Relaxed structures from a DFT study of gaseous SiMe3(iPr); name: isopropyltrimethylsilane

They can include metastable forms and fragments. An ion may have rearranged or come apart. Learned potentials proposed many of the starting structures.

The neutral form of SiMe3(iPr) (6 C, 16 H and 1 Si atoms, singlet), relaxed in ωB97X-D3(BJ):
23
pbc="F F F"
Si 0.713 0.103 0.039
C 1.829 -1.35 -0.363
H 2.869 -1.015 -0.506
H 1.825 -2.092 0.452
H 1.513 -1.861 -1.286
C 1.385 0.989 1.55
H 2.43 1.3 1.387
H 1.365 0.333 2.436
H 0.801 1.893 1.785
C 0.692 1.289 -1.415
H 0.314 0.802 -2.328
H 0.057 2.166 -1.211
H 1.709 1.656 -1.629
C -1.974 0.623 0.8
C -1.033 -0.519 0.396
C -1.606 -1.316 -0.783
H -1.603 1.173 1.679
H -2.09 1.351 -0.021
H -2.982 0.247 1.045
H -0.934 -1.205 1.259
H -2.611 -1.71 -0.553
H -0.968 -2.173 -1.051
H -1.703 -0.682 -1.681

The cation of SiMe3(iPr) (6 C, 16 H and 1 Si atoms, charge +1, doublet), relaxed in ωB97X-D3(BJ):
23
pbc="F F F"
Si 0.914 0.178 -0.011
C 1.81 -1.398 -0.338
H 2.886 -1.149 -0.391
H 1.688 -2.129 0.476
H 1.531 -1.863 -1.293
C 1.348 0.999 1.58
H 2.427 1.231 1.537
H 1.193 0.343 2.45
H 0.811 1.946 1.735
C 0.642 1.284 -1.459
H 0.268 0.744 -2.34
H -0.025 2.127 -1.23
H 1.629 1.705 -1.722
C -1.937 0.657 0.814
C -1.154 -0.542 0.392
C -1.572 -1.293 -0.829
H -1.482 1.207 1.648
H -2.147 1.339 -0.024
H -2.919 0.288 1.175
H -0.738 -1.155 1.212
H -2.512 -1.824 -0.572
H -0.853 -2.064 -1.137
H -1.805 -0.628 -1.673
